Hexagonal Ta2NbSn3Se6 from first principles

This crystal was modelled from TaSnSe2 (P-6m2; itself a constructed crystal) by replacing 33.3% of the Ta by Nb in an ordered pattern.

We optimised the atoms and lattice with plane-wave r2SCAN in our DFT code, keeping the symmetry. For comparison we relaxed it with the hybrid HSE06 (our DFT code), PBEsol (our DFT code) and the machine-learned potential MACE-MPA-0.

Computing times, on virtual CPUs of a shared AMD EPYC server
Method | k-points | One run
r2SCAN (our DFT code) | 6×6×4 | 94 s on 1 CPU
r2SCAN (VASP) | 6×6×4 | not given
PBEsol (our DFT code) | 6×6×4 | 42 s on 1 CPU
LAK (VASP) | 6×6×4 | not given
HSE06 (our DFT code) | 6×6×4 | 70 s on 8 CPUs
HSE12s (our DFT code) | 6×6×4 | 70 s on 8 CPUs
MACE-MPA-0 | n/a | under 1 s on 1 CPU
PBEsol+DMFT (w2dynamics) | 6×6×4 | not given
One run is the wall time to compute the 12-atom cell from scratch, at fixed geometry with those k-points, plus any analysis of its bands, orbitals and charges, which differs between methods. DMFT's k-points and times are for primitive cells, which can have fewer atoms, and one run covers its bands and all the iterations of its loop.

HSE06 tends to make a metal's bands too wide and its moments too large, so a GGA is often nearer to measurement. The density of states is a broadened average over interpolated bands, and can be 20% or more from the value at the Fermi level itself. A review of the runs doubts the density of states from r2SCAN (our DFT code), HSE06 (our DFT code), HSE12s (our DFT code) and LAK (VASP), as the k-mesh, or the interpolation on it, may be too coarse.

Property | r2SCAN | HSE06 | PBEsol | MACE-MPA-0
Formation energy (eV/atom) | −0.696 | −0.714 | −0.681 | −0.638
Volume per atom (Å³) | 23.71 | 23.43 | 22.88 | 24.18
Bulk modulus (GPa) | n/a | 67 | 69 | 60
Density of states within 0.4 eV of E_F (states/eV per atom) | 0.40 | 0.34 | 0.41 | n/a

It has no band gap in r2SCAN. It has none in HSE06 or HSE12s either. Dynamical mean-field theory (PBEsol+DMFT in w2dynamics; U = 3 eV and J = 0.48 eV on Nb d; a static U of 3 eV on Se p) describes the paramagnet at 600 K. Such results depend on U and J, and some true Mott insulators stay metals. The paramagnet is a Fermi liquid. It has a mass enhancement of 1.0 and no large unscreened d moment.

At 0 K, r2SCAN finds no imaginary vibration at the zone centre.

Hexagonal, P-62m (No. 189), with a = 5.966 Å, c = 9.231 Å
Se 6i (0, 0.3350, 0.320)
Sn 3f (0, 0.3488, 0)
Nb 1b (0, 0, 1/2)
Ta 2d (1/3, 2/3, 1/2)